Relaxed structures from a DFT study of an O vacancy near the interface of amorphous SiO2 on amorphous InGaZnO4 (model 2)

They can include metastable forms and reference structures, such as a clean host or a free molecule. Learned potentials proposed many of the starting structures, and made any amorphous part.

A periodic cell (Ga40In40O299Si70Zn40, charge +2), relaxed in HSE06:
489
Lattice="11 11 0 -11 11 0 0 0 26.7144" pbc="T T T"
O -7.527 9.127 0.031
In -0.026 9.066 0.044
In -2.656 5.741 0.053
O -4.071 12.428 0.143
O 6.961 12.402 0.089
In -2.658 16.705 0.101
In 0.027 20.014 0.102
O 3.531 9.082 0.15
Zn -2.006 12.148 0.22
Zn 9.004 12.142 0.213
O -3.758 3.903 0.478
O -3.813 14.929 0.549
Zn -0.331 3.542 0.629
Zn -0.307 14.505 0.641
O -4.316 6.899 0.69
O 6.734 6.928 0.716
O -4.197 9.458 0.916
O 6.814 9.487 0.928
O 9.765 10.543 0.964
O -1.265 10.553 0.985
Zn -5.124 11.125 0.982
Zn 5.88 11.162 0.994
Ga 2.526 10.543 1.123
Ga -8.467 10.568 1.091
Zn 2.667 7.588 1.241
Zn 2.712 18.624 1.221
O -1.246 7.837 1.284
O -1.24 18.832 1.321
O -1.518 2.39 1.738
O 3.987 6.289 1.712
O -1.533 13.395 1.75
O 3.982 17.304 1.705
Zn 2.309 2.608 1.761
O 1.444 9.189 1.818
O -6.784 11.013 1.804
O 4.216 11.048 1.811
Zn 2.316 13.587 1.755
O 1.478 20.194 1.8
O 0.955 4.09 2.027
O -1.959 5.329 2.041
O 0.96 15.085 2.046
O -9.379 11.886 2.139
O -1.957 16.329 2.083
O 1.614 11.872 2.159
Zn -0.282 6.56 2.321
In -2.49 9.231 2.254
In 8.516 9.235 2.265
Zn -0.283 17.534 2.346
Zn -0.453 0.762 2.434
Zn -0.461 11.758 2.441
In -3.115 3.435 2.569
In -5.25 6.674 2.583
In 5.752 6.679 2.593
In -3.113 14.436 2.616
O 1.506 6.847 2.929
O 3.522 14.386 2.949
O 1.497 17.856 2.94
O -7.486 14.38 2.971
In 2.88 5.301 3.223
In 2.861 16.3 3.194
O -3.522 7.645 3.436
O -4.414 13.025 3.386
O 6.589 13.018 3.351
O 7.475 7.656 3.455
Ga -6.459 10.28 3.494
Ga 4.547 10.289 3.486
O -2.08 10.816 3.528
O 8.927 10.823 3.522
O -4.247 5.079 3.627
Ga 1.631 8.605 3.642
Ga 1.632 19.603 3.642
O -7.478 8.774 3.731
O 3.526 8.786 3.739
O -4.243 16.09 3.658
In 0.086 3.648 3.85
Ga -2.503 5.978 3.797
O -4.66 10.205 3.772
O 6.343 10.207 3.782
Ga -2.507 16.992 3.83
In 0.085 14.642 3.865
Zn -6.208 13.425 4.035
Zn 4.792 13.423 4.009
O 0.149 1.664 4.218
O 0.14 12.66 4.23
Zn -9.1 11.842 4.28
Zn 1.894 11.837 4.282
O -1.86 4.062 4.362
O 4.458 6.299 4.426
O -0.915 6.695 4.382
Ga -3.646 11.671 4.411
Ga 7.347 11.682 4.412
O -1.856 15.065 4.392
O 4.443 17.285 4.417
O -0.921 17.707 4.414
O -7.155 11.646 4.515
O 3.846 11.651 4.511
O 0.906 10.024 4.62
O 0.912 21.024 4.614
O 1.548 4.674 5.09
Zn -4.127 8.69 5.106
Zn 6.88 8.7 5.126
Zn -0.927 11.112 5.148
Zn 10.08 11.116 5.14
O 1.545 15.676 5.093
Ga -5.265 16.172 5.347
Ga 5.73 16.158 5.317
Ga -7.291 7.731 5.464
Ga 3.715 7.744 5.47
O 1.785 7.798 5.537
O -2.397 12.349 5.637
O 8.61 12.35 5.628
O -6.445 14.693 5.591
O 4.557 14.678 5.578
O 1.779 18.803 5.552
O -5.981 9.027 5.97
O 5.031 9.026 5.995
In 0.247 6.37 6.097
O -4.37 6.733 6.126
O -2.697 9.57 6.086
O 8.307 9.575 6.121
Ga 2.77 14.648 6.14
In 0.248 17.372 6.121
Ga 2.768 3.651 6.155
O 6.651 6.739 6.158
O 6.161 11.979 6.245
O -4.85 11.983 6.272
O -8.664 12.845 6.277
O 2.335 12.842 6.271
In -2.003 3.25 6.376
O -3.965 4.231 6.398
In -2.001 14.251 6.394
O -3.965 15.24 6.432
Ga 1.087 9.508 6.464
In -6.7 11.08 6.534
In 4.306 11.083 6.521
Ga 1.09 20.505 6.47
O -0.009 10.998 6.926
O 10.993 10.997 6.914
O 3.953 6.693 7.036
O 3.944 17.704 7.047
O -1.467 5.327 7.074
O -1.455 16.332 7.099
Ga -3.28 5.799 7.315
O -8.311 9.901 7.28
O 2.694 9.893 7.26
Zn -3.158 11.392 7.274
Zn 7.852 11.389 7.276
Zn -4.849 13.703 7.3
Zn 6.15 13.698 7.275
Ga 0.873 1.52 7.407
O -0.155 3.033 7.364
O -0.14 8.335 7.42
Ga 0.877 12.521 7.41
O -0.151 14.036 7.381
Ga -3.265 16.802 7.354
Zn 5.549 7.746 7.51
Zn -5.455 7.758 7.491
O -0.131 19.347 7.461
Ga -1.96 8.835 7.556
Ga -1.952 19.84 7.591
O 2.814 4.135 7.914
O 2.809 15.136 7.897
O -2.948 13.283 8.131
O 8.041 13.277 8.123
O 1.041 6.1 8.151
O 1.05 17.119 8.185
O -2.803 7.404 8.34
Ga 2.955 5.973 8.374
Ga 2.953 16.965 8.377
O -2.79 18.408 8.388
Zn -0.106 4.55 8.571
O -6.613 11.634 8.61
O 4.415 11.599 8.596
Zn -0.079 15.552 8.592
O -2.625 10.125 8.762
O 8.373 10.125 8.798
Zn -7.685 13.525 8.903
Zn 3.325 13.534 8.892
O -5.595 14.08 9.041
O 5.394 14.063 9.011
O -3.836 5.264 9.06
O 5.416 8.698 9.107
O -5.584 8.761 9.052
O -9.379 12.493 9.09
O 1.642 12.494 9.086
O -3.809 16.262 9.103
Ga 0.645 7.812 9.202
In -7.464 9.713 9.186
In 3.548 9.684 9.158
Ga 0.645 18.827 9.251
O 2.554 7.722 9.523
O 2.557 18.751 9.583
Ga -2.415 2.693 9.805
O 4.174 5.768 9.818
Ga -2.315 6.189 9.809
Ga -2.376 13.715 9.799
O 4.135 16.746 9.834
Ga 5.634 15.652 9.916
Ga -2.302 17.198 9.86
O 0.513 9.576 9.994
Zn -1.146 10.579 9.966
Zn 9.838 10.567 10.033
Ga -5.346 15.664 9.954
O -1.524 4.387 10.122
O -1.493 15.402 10.139
O 0.508 20.581 10.066
O -1.069 1.503 10.197
O -0.699 7.086 10.216
O -1.038 12.511 10.197
In -3.951 8.98 10.253
In 7.067 8.972 10.279
O -0.691 18.095 10.273
In 5.271 12.325 10.41
In -5.709 12.354 10.408
Ga 0.659 1.979 10.546
Ga 0.693 13.002 10.548
O -7.298 13.619 10.886
O 3.71 13.633 10.872
O 1.06 14.789 10.933
O 1.027 3.755 10.966
O 3.486 10.546 11.041
Ga 3.684 7.053 11.139
O -7.522 10.555 11.08
O 7.345 13.141 11.102
O -3.621 13.183 11.088
O -3.149 7.15 11.162
O -3.144 18.14 11.233
Ga 3.657 18.073 11.156
O -4.878 10.648 11.275
O 6.095 10.614 11.309
O -2.256 9.742 11.481
O 8.727 9.735 11.538
Ga 2.724 3.841 11.731
In 1.562 10.102 11.701
Ga 2.764 14.896 11.707
O 5.924 15.741 11.744
In -9.436 10.094 11.78
O -5.077 15.756 11.794
Zn -0.458 4.648 11.925
O -5.734 7.845 11.87
Zn -0.398 15.69 11.925
O 5.246 7.812 11.97
O 0.878 1.07 12.122
O 0.938 12.089 12.114
O 2.979 5.632 12.242
In -1.367 7.947 12.219
O 2.661 8.231 12.235
O 2.972 16.677 12.275
In -1.38 18.949 12.297
O 2.69 19.264 12.332
In -3.296 11.421 12.351
In 7.636 11.399 12.425
In -4.331 6.419 12.748
In -6.58 9.626 12.726
In 4.382 9.632 12.735
Zn -4.04 14.393 12.676
Zn 6.891 14.37 12.682
O -0.275 6.293 12.826
In -4.341 17.425 12.83
O -0.258 17.312 12.884
Zn 1.417 7.024 13.105
O 0.286 9.068 13.241
Zn 1.433 18.056 13.222
O 0.273 20.035 13.351
O 2.617 3.385 13.529
O -4.722 12.792 13.461
O 6.205 12.782 13.496
O 2.644 14.416 13.485
O -2.925 4.683 13.565
O -0.646 14.436 13.622
O -2.917 15.711 13.623
O -0.667 3.403 13.652
O -2.845 7.55 13.813
O 2.454 10.44 13.766
O -8.63 10.525 13.83
In 0.942 2.057 13.908
O -2.059 11.674 13.877
In 0.989 13.109 13.893
O -2.915 18.593 13.923
O 8.875 11.562 13.958
In 3.464 5.105 14.237
O -5.37 10.421 14.158
O 5.531 10.435 14.22
In 3.47 16.104 14.291
O -5.708 6.221 14.412
Si 1.128 9.84 14.424
Si 1.097 20.849 14.52
Si -1.841 4.037 14.603
O 5.276 6.148 14.566
Si -1.787 15.063 14.611
Si -5.3 11.931 14.701
Si 5.603 11.951 14.759
O 2.123 6.474 15.02
O 0.18 11.062 14.952
Si -1.453 10.927 15.128
O -10.904 11.01 15.082
O -6.77 12.496 15.112
O 2.195 17.52 15.138
O 4.174 12.566 15.226
Si -2.809 8.067 15.341
O -1.953 9.419 15.318
Si 9.463 10.887 15.256
O -2.707 2.968 15.464
O -2.615 13.999 15.524
Si -2.9 19.034 15.476
O -6.934 8.253 15.607
O 8.933 9.4 15.553
Si -5.671 7.243 15.699
O 1.391 8.892 15.696
O 1.686 2.297 15.768
O -1.15 4.941 15.788
O -4.365 8.145 15.805
O 3.971 8.156 15.756
O 1.653 13.44 15.755
O -1.054 15.98 15.765
O 1.46 19.926 15.791
Si 5.233 7.159 15.858
Si 2.422 7.717 16.016
O 6.545 8.045 15.989
O -4.371 12.114 16.034
Si -7.766 13.33 16.007
O 3.901 3.926 16.145
O 6.576 12.091 16.066
Si 3.181 13.418 16.145
Si 2.569 18.802 16.069
O 3.859 15.007 16.191
O -2.131 7.177 16.49
O -1.787 11.69 16.504
Si -2.969 12.776 16.505
Si 7.947 12.811 16.523
O 9.154 11.742 16.59
O -2.228 18.084 16.582
O -5.879 6.233 16.947
Si -1.625 5.784 17.085
O 4.91 6.135 17.127
Si -1.485 16.77 17.103
Si -6.236 15.567 17.381
Si 4.63 15.784 17.445
O 2.278 7.401 17.578
O -7.567 12.912 17.565
O 3.229 12.937 17.676
O -4.85 14.916 17.702
O 2.644 18.617 17.664
O -2.79 5.032 17.916
O 5.861 14.904 17.924
O -2.996 13.279 18.05
O 7.898 13.395 18.028
O -2.466 15.906 18.065
O -0.296 17.26 18.1
O -0.476 6.116 18.187
O 0.828 11.73 18.425
Si -3.645 3.817 18.533
Si -3.448 14.733 18.532
O 3.614 15.975 18.662
O 3.876 4.138 18.835
Si 2.118 12.688 18.806
Si -7.986 13.547 18.939
Si 2.515 7.735 19.125
Si 2.653 19.066 19.205
O -1.131 20.738 19.17
O 1.559 3.139 19.263
O -1.077 9.725 19.258
O 1.551 14.1 19.348
O -7.878 9.619 19.406
O 3.044 9.211 19.473
O 3.655 6.702 19.629
Si -0.066 10.983 19.564
Si -0.188 6.476 19.738
Si 0.011 17.601 19.651
O 1.154 18.753 19.752
O 1.167 7.338 19.89
Si 10.648 10.931 19.944
O -9.8 11.139 19.917
O 3.008 11.888 19.907
O -7.544 12.398 19.976
O -3.64 3.847 20.146
O -3.687 14.788 20.12
O 3.625 18.153 20.095
Si 3.841 5.255 20.211
Si 3.836 16.555 20.164
O -1.174 1.291 20.257
Si -8.214 10.927 20.296
O -0.97 12.086 20.347
O 0.326 16.213 20.42
O -1.233 18.398 20.404
O 0.063 5.03 20.487
O -1.311 7.396 20.454
Si 2.639 10.431 20.485
Si -1.686 19.919 20.506
Si -1.697 8.971 20.599
O 1.042 10.381 20.602
Si 1.21 3.928 20.668
Si 1.391 14.997 20.682
O 5.326 16.364 20.669
O -5.731 16.204 20.841
O -3.296 9.065 20.912
O 7.823 9.069 21.047
O 2.634 4.645 21.053
O 2.774 15.755 21.074
Si -4.469 15.365 21.412
Si 6.491 15.502 21.353
O 10.102 10.238 21.467
O 0.954 2.768 21.743
Si 9.286 11.841 21.739
O -1.158 9.954 21.827
O -7.896 10.702 21.841
O -3.185 11.549 21.827
Si -1.561 11.568 21.773
O 7.727 11.552 21.823
O 1.022 13.94 21.838
O 3.336 10.296 21.908
O -5.397 10.007 22.131
Si -3.787 10.048 22.14
O -3.618 5.494 22.219
O 5.806 14.334 22.228
O -3.607 16.402 22.248
Si 7.318 10.022 22.295
O -5.124 14.167 22.257
O 5.772 9.79 22.5
O -1.059 1.667 22.917
Si -6.66 10.643 22.909
O -0.939 12.52 22.909
Si 4.447 10.582 23.02
Si 0.428 2.316 23.202
O 4.895 12.11 23.22
Si 0.465 13.283 23.199
O -2.187 7.44 23.345
O -2.279 18.448 23.325
O -1.354 5.039 23.382
O -6.188 12.089 23.442
O -1.345 16.071 23.415
Si -2.726 5.915 23.495
Si -2.736 16.892 23.524
O -3.242 9.729 23.637
O 8.203 9.885 23.632
Si -5.714 13.61 23.643
Si 5.273 13.639 23.566
O -9.722 12.215 24.014
O 1.381 12.232 24.038
O -7.191 9.789 24.147
O 0.518 3.568 24.17
O 3.912 14.305 24.171
O -7.058 14.391 24.158
O 0.952 6.073 24.266
O 0.413 14.473 24.264
O 0.969 16.981 24.315
Si -2.177 8.711 24.351
O 3.903 9.984 24.399
Si -2.037 19.645 24.397
Si -0.209 4.966 24.494
Si -0.221 15.91 24.539
O 6.434 13.784 24.696
O 3.236 7.41 24.779
O -0.761 9.251 24.828
O -4.563 13.82 24.763
O 3.254 18.296 24.803
O -0.559 19.984 24.837
O -3.447 5.642 24.878
O -3.449 16.667 24.915
Si -7.022 8.665 25.295
Si 2.076 6.438 25.374
O -5.43 8.411 25.433
Si 4.01 8.708 25.386
Si 2.091 17.35 25.42
O 5.596 8.383 25.455
Si 1.163 1.314 25.658
Si 3.438 3.561 25.69
O -2.875 8.207 25.748
Si 1.194 12.271 25.668
Si 3.46 14.49 25.713
O 8.157 8.288 25.758
O 2.775 5.017 25.873
O 2.787 15.935 25.925
O -0.771 4.946 26.025
O -0.263 1.891 26.136
O -0.799 15.921 26.068
O 2.331 2.424 26.198
O -0.22 12.831 26.205
O 1.524 10.81 26.266
O -9.49 10.87 26.26
O 2.369 13.357 26.261
Si 6.363 13.865 26.325
Si -4.676 13.886 26.389
Si -4.279 8.262 26.528
Si 6.755 8.285 26.549
O 1.323 7.205 26.57
O 4.768 14.137 26.635
O -6.282 14.179 26.645
O 1.349 18.131 26.616

A periodic cell (Ga40In40O299Si70Zn40, charge +1, net moment 1 μB), relaxed in HSE06:
489
Lattice="11 11 0 -11 11 0 0 0 26.7144" pbc="T T T"
In -0.022 9.066 0.036
In -2.67 5.715 0.051
O -7.501 9.102 0.083
O 3.549 9.098 0.093
O -4.069 12.396 0.107
O 6.96 12.397 0.131
In -2.652 16.672 0.063
In 0.017 20.023 0.106
Zn -2.001 12.143 0.201
Zn 9.012 12.142 0.221
O -3.773 3.899 0.516
O -3.773 14.88 0.497
Zn -0.316 3.535 0.637
Zn -0.298 14.496 0.629
O -4.312 6.882 0.708
O 6.749 6.881 0.729
O -4.189 9.446 0.918
O 6.823 9.444 0.919
O 9.761 10.548 0.984
O -1.257 10.556 0.982
Zn -5.123 11.111 0.969
Zn 5.878 11.105 0.955
Ga 2.541 10.547 1.093
Ga -8.459 10.554 1.124
Zn 2.687 7.61 1.216
Zn 2.7 18.601 1.234
O -1.229 7.855 1.304
O -1.215 18.849 1.359
O 3.985 6.303 1.707
O -1.524 13.386 1.739
Zn 2.325 13.591 1.738
O 3.985 17.289 1.716
O -1.511 2.395 1.751
Zn 2.318 2.597 1.764
O 1.473 9.192 1.801
O -6.773 11.021 1.815
O 4.226 11.032 1.801
O 1.476 20.185 1.816
O 0.964 4.092 2.043
O 0.965 15.082 2.038
O -1.96 5.337 2.051
O 1.627 11.874 2.138
O -1.955 16.319 2.063
O -9.372 11.875 2.175
Zn -0.283 6.554 2.322
In -2.483 9.233 2.259
In 8.519 9.235 2.275
Zn -0.272 17.523 2.341
Zn -0.45 0.76 2.446
Zn -0.45 11.758 2.426
In -3.108 3.435 2.589
In -5.25 6.671 2.595
In 5.752 6.675 2.591
In -3.109 14.427 2.591
O 1.501 6.852 2.926
O 1.506 17.845 2.949
O -7.482 14.382 2.974
O 3.516 14.372 2.961
In 2.868 5.302 3.202
In 2.869 16.29 3.208
O -3.522 7.649 3.445
O -4.409 13.022 3.381
O 6.596 13.03 3.384
O 7.476 7.648 3.457
Ga -6.451 10.28 3.501
Ga 4.552 10.284 3.482
O -2.077 10.819 3.53
O 8.926 10.826 3.534
O -4.243 5.082 3.642
Ga 1.639 8.606 3.628
O -4.244 16.08 3.64
Ga 1.632 19.596 3.649
O -7.475 8.776 3.742
O 3.532 8.779 3.734
Ga -2.501 5.985 3.804
O -4.654 10.203 3.78
O 6.349 10.206 3.777
Ga -2.505 16.982 3.809
In 0.087 3.643 3.857
In 0.087 14.638 3.854
Zn -6.204 13.421 4.029
Zn 4.796 13.421 4.017
O 0.145 1.663 4.238
O 0.152 12.655 4.218
Zn -9.101 11.838 4.29
Zn 1.904 11.832 4.258
O -1.856 4.064 4.374
O 4.45 6.287 4.42
O -0.917 6.702 4.394
Ga -3.644 11.673 4.416
Ga 7.352 11.679 4.42
O -1.855 15.053 4.378
O 4.447 17.284 4.426
O -0.918 17.687 4.408
O -7.15 11.645 4.522
O 3.849 11.646 4.507
O 0.915 10.021 4.609
O 0.91 21.018 4.623
O 1.547 4.676 5.093
Zn -4.12 8.691 5.116
Zn 6.879 8.695 5.122
Zn -0.919 11.115 5.139
O 1.547 15.667 5.093
Zn 10.077 11.112 5.152
Ga -5.265 16.162 5.33
Ga 5.735 16.158 5.328
Ga -7.287 7.732 5.471
Ga 3.714 7.737 5.464
O 1.785 7.799 5.538
O -2.39 12.347 5.64
O 8.608 12.347 5.645
O -6.44 14.682 5.595
O 4.558 14.679 5.585
O 1.782 18.796 5.554
O -5.974 9.025 5.982
O 5.027 9.026 5.983
Ga 2.769 3.651 6.149
In 0.249 6.37 6.103
O -4.365 6.733 6.136
O 6.638 6.733 6.141
O -2.697 9.574 6.103
O 8.308 9.574 6.112
Ga 2.771 14.644 6.145
In 0.248 17.362 6.117
O -4.843 11.979 6.264
O 6.157 11.975 6.258
O -8.663 12.846 6.28
O 2.343 12.838 6.278
In -1.999 3.248 6.386
O -3.961 4.231 6.408
In -1.997 14.248 6.39
O -3.959 15.233 6.41
Ga 1.091 9.503 6.457
In -6.693 11.077 6.535
In 4.3 11.082 6.523
Ga 1.09 20.502 6.473
O -0.005 10.994 6.911
O 10.995 10.995 6.924
O 3.947 6.7 7.04
O 3.948 17.703 7.049
O -1.459 5.323 7.079
O -1.457 16.321 7.092
Ga -3.27 5.8 7.32
O -8.309 9.899 7.278
O 2.691 9.897 7.266
Zn -3.154 11.391 7.281
Zn 7.846 11.388 7.286
Zn -4.851 13.704 7.283
Zn 6.152 13.698 7.28
Ga -3.269 16.799 7.327
Ga 0.875 1.518 7.412
O -0.153 3.031 7.377
O -0.135 8.342 7.433
Ga 0.877 12.514 7.405
O -0.148 14.031 7.377
Zn 5.549 7.75 7.5
Zn -5.449 7.753 7.501
O -0.134 19.343 7.452
Ga -1.956 8.842 7.573
Ga -1.956 19.841 7.585
O 2.809 4.14 7.907
O 2.811 15.136 7.902
O -2.958 13.282 8.134
O 8.043 13.278 8.134
O 1.04 6.109 8.162
O 1.045 17.109 8.176
O -2.791 7.4 8.342
Ga 2.948 5.976 8.373
Ga 2.95 16.968 8.376
O -2.791 18.399 8.353
Zn -0.096 4.55 8.582
O -6.602 11.623 8.609
O 4.399 11.62 8.6
Zn -0.085 15.542 8.598
O -2.635 10.123 8.781
O 8.364 10.121 8.793
Zn -7.685 13.53 8.894
Zn 3.316 13.522 8.884
O -5.605 14.079 9.02
O 5.4 14.075 9.015
O -3.83 5.269 9.065
O -5.587 8.746 9.069
O 5.414 8.734 9.074
O -9.37 12.488 9.092
O 1.629 12.483 9.086
O -3.829 16.267 9.072
Ga 0.639 7.824 9.218
In -7.463 9.708 9.182
In 3.541 9.701 9.169
Ga 0.639 18.824 9.236
O 2.547 7.74 9.543
O 2.548 18.747 9.564
Ga -2.404 2.7 9.812
O 4.15 5.766 9.823
Ga -2.314 6.196 9.818
Ga -2.405 13.707 9.811
O 4.146 16.762 9.826
Ga -2.315 17.196 9.829
Ga -5.361 15.665 9.926
Ga 5.638 15.663 9.919
O 0.484 9.578 10.028
Zn -1.178 10.582 10.014
Zn 9.818 10.577 10.032
O -1.518 4.396 10.127
O -1.521 15.397 10.134
O 0.482 20.574 10.058
O -1.055 1.511 10.197
O -0.699 7.087 10.232
O -1.057 12.514 10.197
O -0.701 18.086 10.245
In -3.966 8.986 10.284
In 7.033 8.981 10.291
In -5.717 12.358 10.41
In 5.279 12.354 10.404
Ga 0.674 1.988 10.55
Ga 0.675 12.994 10.541
O 1.04 3.772 10.946
O -7.3 13.632 10.873
O 3.699 13.638 10.86
O 1.035 14.786 10.919
Ga 3.671 7.064 11.149
O 3.464 10.547 11.056
O -7.539 10.552 11.07
O -3.651 13.166 11.105
O 7.353 13.158 11.109
O -3.15 7.154 11.174
O -3.152 18.149 11.189
Ga 3.666 18.073 11.15
O -4.912 10.647 11.301
O 6.084 10.645 11.294
O -2.289 9.749 11.518
O 8.707 9.744 11.535
Ga 2.741 3.875 11.716
In 1.546 10.099 11.728
Ga 2.738 14.889 11.694
O 5.926 15.754 11.746
In -9.453 10.095 11.758
O -5.078 15.755 11.755
Zn -0.437 4.67 11.916
O -5.74 7.856 11.894
O 5.257 7.853 11.909
Zn -0.435 15.674 11.923
O 0.898 1.081 12.126
O 0.913 12.089 12.113
In -1.366 7.955 12.237
O 2.985 5.651 12.266
O 2.662 8.239 12.271
O 2.977 16.665 12.26
In -1.372 18.952 12.255
O 2.673 19.252 12.301
In -3.365 11.416 12.417
In 7.614 11.406 12.434
In -6.621 9.636 12.746
In 4.36 9.633 12.75
Zn -4.088 14.392 12.687
Zn 6.914 14.392 12.678
O -0.264 6.306 12.838
In -4.332 6.429 12.761
O -0.259 17.31 12.848
In -4.338 17.428 12.777
Zn 1.433 7.018 13.159
Zn 1.437 18.023 13.179
O 0.272 9.069 13.272
O 0.274 20.055 13.321
O 2.633 3.389 13.499
O -4.81 12.819 13.495
O 6.193 12.826 13.5
O 2.623 14.401 13.467
O -0.651 3.434 13.634
O -2.917 4.707 13.568
O -0.668 14.446 13.629
O -2.935 15.714 13.586
O -2.853 7.569 13.828
O -8.595 10.49 13.814
O 2.426 10.458 13.789
In 0.968 2.095 13.899
O 8.915 11.618 13.912
O -2.064 11.683 13.881
In 0.956 13.107 13.89
O -2.866 18.575 13.852
O -5.441 10.46 14.189
O 5.563 10.468 14.175
In 3.467 5.079 14.284
In 3.474 16.073 14.273
O -5.709 6.192 14.422
O 5.271 6.199 14.441
Si 1.111 9.842 14.459
Si 1.113 20.839 14.496
Si -1.819 4.064 14.593
Si -1.828 15.07 14.605
Si -5.383 11.967 14.753
Si 5.601 11.973 14.751
O 0.153 11.056 14.987
O 2.148 6.477 15.066
O -10.865 11.026 15.055
O 2.177 17.489 15.085
Si -1.483 10.949 15.156
Si 9.499 10.906 15.192
O 4.158 12.534 15.239
O -6.826 12.532 15.252
O -2.672 2.976 15.448
Si -2.828 8.077 15.359
O 8.992 9.409 15.441
O -2.008 9.45 15.353
Si -2.867 19.057 15.392
O -2.68 14.002 15.484
O -6.954 8.214 15.607
O 3.992 8.217 15.618
Si -5.686 7.211 15.711
Si 5.271 7.232 15.721
O 1.397 8.887 15.722
O 1.636 13.439 15.741
O 1.634 2.384 15.773
O -1.134 4.967 15.779
O -4.388 8.123 15.818
O 6.565 8.151 15.818
O -1.126 15.984 15.775
O 1.451 19.901 15.765
Si 2.482 7.748 16.026
O -4.399 12.108 16.047
Si 2.541 18.755 16.034
O 6.584 12.117 16.051
Si -7.836 13.383 16.143
Si 3.159 13.399 16.142
O 3.84 3.961 16.217
O 3.864 14.976 16.171
O -2.134 7.189 16.498
O -1.816 11.738 16.516
O 9.155 11.721 16.547
Si -3.016 12.808 16.509
Si 7.966 12.818 16.496
O -2.244 18.13 16.54
O -5.899 6.201 16.96
O 5.052 6.225 16.973
Si -1.603 5.8 17.087
Si -1.584 16.785 17.105
Si 4.676 4.734 17.437
Si 4.653 15.727 17.43
O 2.478 7.475 17.601
O 2.594 18.508 17.619
O -7.801 12.843 17.674
O 3.175 12.935 17.677
O -5.019 14.908 17.791
O -2.763 5.029 17.907
O 5.916 14.864 17.854
O -3.059 13.341 18.033
O 7.962 13.386 18.01
O -2.646 15.967 18.006
O -0.406 17.217 18.136
O -0.46 6.141 18.184
Si -3.608 3.803 18.513
O 0.776 11.761 18.459
Si -3.581 14.771 18.533
O 3.729 4.783 18.722
O 3.655 15.837 18.668
Si 2.044 12.757 18.805
Si -0.32 0.331 19.084
Si 2.555 7.923 19.147
Si -8.515 12.832 19.076
Si 2.635 18.89 19.174
O -0.91 20.819 19.199
O -1.075 9.74 19.297
O 1.434 14.177 19.276
O 1.642 3.132 19.407
O -7.974 9.453 19.418
O 2.919 9.474 19.363
O -9.567 11.46 19.51
Si -0.11 11.03 19.615
Si -0.138 6.528 19.727
Si -0.08 17.56 19.687
O 1.155 7.482 19.798
O 1.193 18.553 19.769
O 3.707 7.11 19.917
O -7.395 12.143 20.038
O 2.926 12.073 19.984
O 3.701 18.049 20.014
O -3.633 3.839 20.119
O -3.707 14.797 20.135
O -0.977 1.258 20.235
Si 3.876 5.54 20.158
Si 3.829 16.448 20.162
Si -8.154 10.734 20.338
O -1.074 12.104 20.367
O -1.188 18.497 20.424
O 0.174 5.103 20.485
O -1.295 7.405 20.465
Si 2.592 10.586 20.506
O 0.171 16.165 20.474
Si -1.708 8.972 20.623
Si -1.481 20.073 20.58
Si 1.378 4.06 20.742
O 0.998 10.525 20.705
Si 1.286 14.993 20.663
O 5.286 16.246 20.738
O 5.322 5.36 20.767
O -3.316 9.054 20.925
O 7.949 9.164 20.968
O 2.677 15.75 21.04
O 2.722 4.885 21.074
Si -4.514 15.443 21.38
Si 6.522 15.443 21.363
Si 9.59 11.668 21.704
O -0.806 21.116 21.688
Si -1.623 11.575 21.804
O 7.982 11.586 21.844
O 0.974 13.887 21.793
O 1.19 2.926 21.865
O -1.203 9.964 21.859
O 3.359 10.363 21.877
O -8.002 10.489 21.898
O -3.246 11.533 21.885
O -3.598 5.469 22.206
O -5.445 9.973 22.151
Si -3.827 10.019 22.161
Si 7.428 10.088 22.22
O -5.228 14.281 22.241
O -3.593 16.414 22.236
O 5.846 9.929 22.314
O 5.897 14.259 22.253
O -0.814 1.609 22.847
Si -6.709 10.622 22.926
O -0.981 12.523 22.937
Si 4.518 10.587 22.956
Si 0.577 2.337 23.23
Si 0.444 13.266 23.181
O -6.291 12.128 23.297
O 4.889 12.11 23.303
O -1.347 5.005 23.402
O -2.177 7.409 23.353
O -1.345 16.018 23.41
O -2.211 18.412 23.352
Si -2.718 5.881 23.494
Si -2.72 16.874 23.509
Si -5.787 13.632 23.591
Si 5.315 13.627 23.598
O -3.289 9.673 23.655
O 8.086 9.818 23.675
O 1.364 12.212 24.013
O -9.559 12.262 24.078
O -7.159 9.849 24.244
O 3.96 14.346 24.169
O -7.111 14.382 24.191
O 0.46 14.472 24.236
O 0.519 3.541 24.27
O 0.945 6.055 24.283
O 4 9.897 24.304
O 0.967 16.988 24.307
Si -2.19 8.682 24.356
Si -2.049 19.641 24.395
Si -0.21 4.944 24.522
Si -0.207 15.895 24.519
O -4.62 13.754 24.717
O 6.459 13.782 24.742
O 3.244 7.375 24.771
O -0.785 9.253 24.831
O 3.237 18.326 24.802
O -3.454 5.614 24.872
O -3.452 16.623 24.893
O -0.587 20.044 24.858
Si -7.015 8.665 25.335
Si 4.046 8.671 25.344
Si 2.074 6.428 25.379
O -5.429 8.376 25.45
Si 2.084 17.36 25.413
O 5.619 8.304 25.459
Si 1.196 12.274 25.642
Si 1.208 1.314 25.701
Si 3.44 3.567 25.732
Si 3.469 14.503 25.7
O -2.87 8.165 25.76
O 8.189 8.209 25.778
O 2.765 5.018 25.918
O 2.793 15.948 25.916
O -0.779 4.949 26.054
O -0.778 15.904 26.053
O -0.229 1.865 26.179
O 1.529 10.816 26.248
O -0.219 12.832 26.185
O 2.371 13.364 26.229
O 2.354 2.43 26.296
O -9.46 10.86 26.291
Si -4.671 13.857 26.344
Si 6.357 13.855 26.362
Si -4.273 8.24 26.54
Si 6.778 8.23 26.548
O 1.326 7.22 26.565
O 1.342 18.13 26.617
O 4.757 14.135 26.65
O -6.256 14.195 26.655
